Relaxed structures: R-3m TlBiS2(0001) on P-3m1 ZrS2(0001)

6 cells of TlBiS2(0001) on 8 of ZrS2(0001), with [1-100] along [11-20]; the film is strained by +3.6% and +3.6% in the plane and −4.1% along its normal. The learned potential PET-MAD placed the film on the substrate, for up to three pairs of terminations. DFT then relaxed up to 6 Å on each side of the interface, with the rest of the substrate held and the rest of the film rigid, and the same atoms of each slab alone.

The interface (18 Bi, 100 S, 18 Tl and 32 Zr atoms), relaxed in r2SCAN+rVV10:
168
Lattice="7.3558 0 0 0 12.7406 0 0 0 57.6" pbc="T T F"
S 1.838 1.054 6.767
S 5.516 1.054 6.767
S 3.677 4.239 6.767
S 7.355 4.239 6.767
S 1.838 7.425 6.767
S 5.516 7.425 6.767
S 3.677 10.61 6.767
S 7.355 10.61 6.767
Zr 1.835 3.173 8.206
Zr 5.513 3.173 8.206
Zr 3.674 6.358 8.206
Zr 7.352 6.358 8.206
Zr 1.835 9.543 8.206
Zr 5.513 9.543 8.206
Zr 3.674 12.728 8.206
Zr 7.352 12.728 8.206
S 0 2.119 9.639
S 3.678 2.119 9.639
S 1.839 5.305 9.639
S 5.517 5.305 9.639
S 0 8.49 9.639
S 3.678 8.49 9.639
S 1.839 11.675 9.639
S 5.517 11.675 9.639
S 1.839 1.062 12.561
S 5.517 1.062 12.561
S 0 4.247 12.561
S 3.678 4.247 12.561
S 1.839 7.432 12.561
S 5.517 7.432 12.561
S 0 10.617 12.561
S 3.678 10.617 12.561
Zr 0 0 14.002
Zr 3.678 0 14.002
Zr 1.839 3.185 14.002
Zr 5.517 3.185 14.002
Zr 0 6.37 14.002
Zr 3.678 6.37 14.002
Zr 1.839 9.555 14.002
Zr 5.517 9.555 14.002
S 0 2.123 15.443
S 3.678 2.123 15.443
S 1.839 5.309 15.443
S 5.517 5.309 15.443
S 0 8.494 15.443
S 3.678 8.494 15.443
S 1.839 11.679 15.443
S 5.517 11.679 15.443
S 1.839 1.062 18.418
S 5.517 1.062 18.418
S 0 4.247 18.418
S 3.678 4.247 18.418
S 1.839 7.432 18.418
S 5.517 7.432 18.418
S 0 10.617 18.418
S 3.678 10.617 18.418
Zr 0 0 19.859
Zr 3.678 0 19.859
Zr 1.839 3.185 19.859
Zr 5.517 3.185 19.859
Zr 0 6.37 19.859
Zr 3.678 6.37 19.859
Zr 1.839 9.555 19.859
Zr 5.517 9.555 19.859
S 0 2.123 21.299
S 3.678 2.123 21.299
S 1.839 5.309 21.299
S 5.517 5.309 21.299
S 0 8.494 21.299
S 3.678 8.494 21.299
S 1.839 11.679 21.299
S 5.517 11.679 21.299
S 1.814 1.053 24.239
S 5.521 1.064 24.248
S 3.681 4.243 24.268
S 7.336 4.253 24.277
S 1.819 7.403 24.282
S 5.521 7.418 24.295
S 3.681 10.586 24.254
S 7.331 10.599 24.267
Zr 3.671 12.728 25.644
Zr 1.826 3.174 25.666
Zr 5.513 3.176 25.724
Zr 3.674 6.361 25.703
Zr 1.826 9.544 25.681
Zr 5.514 9.548 25.736
Zr 7.336 12.734 25.702
Zr 7.344 6.36 25.76
S 3.664 2.092 27.12
S 1.831 11.678 27.113
S 0.005 2.117 27.157
S 1.842 5.279 27.169
S 5.494 5.296 27.188
S 0.007 8.499 27.185
S 3.659 8.497 27.16
S 5.489 11.691 27.153
Tl 2.696 3.102 30.086
Tl 2.677 7.12 30.069
Tl 3.006 11.42 30.103
S 3.953 0.952 31.78
S 3.969 9.197 31.82
S 0.58 11.44 31.828
S 0.444 2.976 31.928
S 4.003 5.106 31.887
S 0.439 7.187 31.941
Bi 1.637 0.832 33.293
Bi 1.615 9.335 33.311
Bi 5.231 2.959 33.363
Bi 1.543 5.084 33.385
Bi 5.213 7.19 33.372
Bi 5.325 11.448 33.357
S 6.424 0.769 34.798
S 6.433 9.417 34.816
S 2.986 11.455 34.824
S 2.916 2.946 34.903
S 6.456 5.061 34.881
S 2.907 7.203 34.922
Tl 4.064 0.833 36.862
Tl 0.387 2.956 36.862
Tl 4.064 5.079 36.862
Tl 0.387 7.203 36.862
Tl 4.064 9.326 36.862
Tl 0.387 11.45 36.862
S 1.615 0.833 38.887
S 5.292 2.957 38.887
S 1.615 5.08 38.887
S 5.292 7.204 38.887
S 1.615 9.327 38.887
S 5.292 11.45 38.887
Bi 6.517 0.834 40.387
Bi 2.84 2.957 40.387
Bi 6.517 5.081 40.387
Bi 2.84 7.204 40.387
Bi 6.517 9.328 40.387
Bi 2.84 11.451 40.387
S 4.066 0.833 41.886
S 0.388 2.956 41.886
S 4.066 5.079 41.886
S 0.388 7.203 41.886
S 4.066 9.326 41.886
S 0.388 11.45 41.886
Tl 1.613 0.833 43.914
Tl 5.29 2.956 43.914
Tl 1.613 5.079 43.914
Tl 5.29 7.203 43.914
Tl 1.613 9.326 43.914
Tl 5.29 11.45 43.914
S 6.661 0.83 46.023
S 2.689 2.954 45.951
S 6.661 5.077 46.023
S 2.689 7.201 45.951
S 6.661 9.323 46.023
S 2.689 11.448 45.951
Bi 4.061 0.832 47.501
Bi 0.434 2.956 47.476
Bi 4.061 5.079 47.501
Bi 0.434 7.203 47.476
Bi 4.061 9.326 47.501
Bi 0.434 11.45 47.476
S 5.136 2.954 48.934
S 5.136 7.201 48.934
S 5.136 11.448 48.934
S 1.778 0.828 49.023
S 1.778 5.074 49.023
S 1.778 9.321 49.023
Tl 2.923 2.955 50.838
Tl 2.923 7.202 50.838
Tl 2.923 11.448 50.838

The strained slab of R-3m TlBiS2(0001) alone (18 Bi, 36 S and 18 Tl atoms), relaxed in r2SCAN+rVV10:
72
Lattice="7.3558 0 0 0 12.7406 0 0 0 34.56" pbc="T T F"
Tl 2.763 2.946 6.901
Tl 2.763 7.192 6.9
Tl 2.762 11.439 6.9
S 3.933 0.82 8.656
S 0.528 2.945 8.737
S 3.933 5.067 8.656
S 0.527 7.192 8.737
S 3.933 9.313 8.656
S 0.527 11.439 8.737
Bi 1.605 0.822 10.177
Bi 5.233 2.949 10.23
Bi 1.605 5.068 10.178
Bi 5.233 7.196 10.229
Bi 1.605 9.316 10.177
Bi 5.233 11.443 10.229
S 6.41 0.82 11.667
S 2.959 2.945 11.729
S 6.41 5.067 11.668
S 2.958 7.192 11.728
S 6.41 9.314 11.668
S 2.959 11.438 11.728
Tl 4.066 0.818 13.749
Tl 0.388 2.941 13.749
Tl 4.066 5.065 13.749
Tl 0.388 7.188 13.749
Tl 4.066 9.311 13.749
Tl 0.388 11.435 13.749
S 1.616 0.818 15.774
S 5.293 2.942 15.774
S 1.616 5.065 15.774
S 5.293 7.189 15.774
S 1.616 9.312 15.774
S 5.293 11.435 15.774
Bi 6.519 0.819 17.274
Bi 2.841 2.943 17.274
Bi 6.519 5.066 17.274
Bi 2.841 7.189 17.274
Bi 6.519 9.313 17.274
Bi 2.841 11.436 17.274
S 4.067 0.818 18.773
S 0.389 2.941 18.773
S 4.067 5.064 18.773
S 0.389 7.188 18.773
S 4.067 9.311 18.773
S 0.389 11.435 18.773
Tl 1.614 0.818 20.801
Tl 5.292 2.941 20.801
Tl 1.614 5.065 20.801
Tl 5.292 7.188 20.801
Tl 1.614 9.311 20.801
Tl 5.292 11.435 20.801
S 2.691 2.939 22.838
S 2.691 7.186 22.838
S 2.691 11.433 22.838
S 6.662 0.815 22.91
S 6.662 5.062 22.91
S 6.662 9.309 22.91
Bi 4.062 0.817 24.387
Bi 0.435 2.941 24.362
Bi 4.062 5.064 24.387
Bi 0.435 7.188 24.362
Bi 4.062 9.311 24.387
Bi 0.435 11.435 24.362
S 5.137 2.94 25.821
S 5.137 7.186 25.821
S 5.137 11.433 25.821
S 1.78 0.813 25.909
S 1.78 5.059 25.909
S 1.78 9.306 25.909
Tl 2.924 2.94 27.725
Tl 2.924 7.187 27.725
Tl 2.924 11.434 27.725
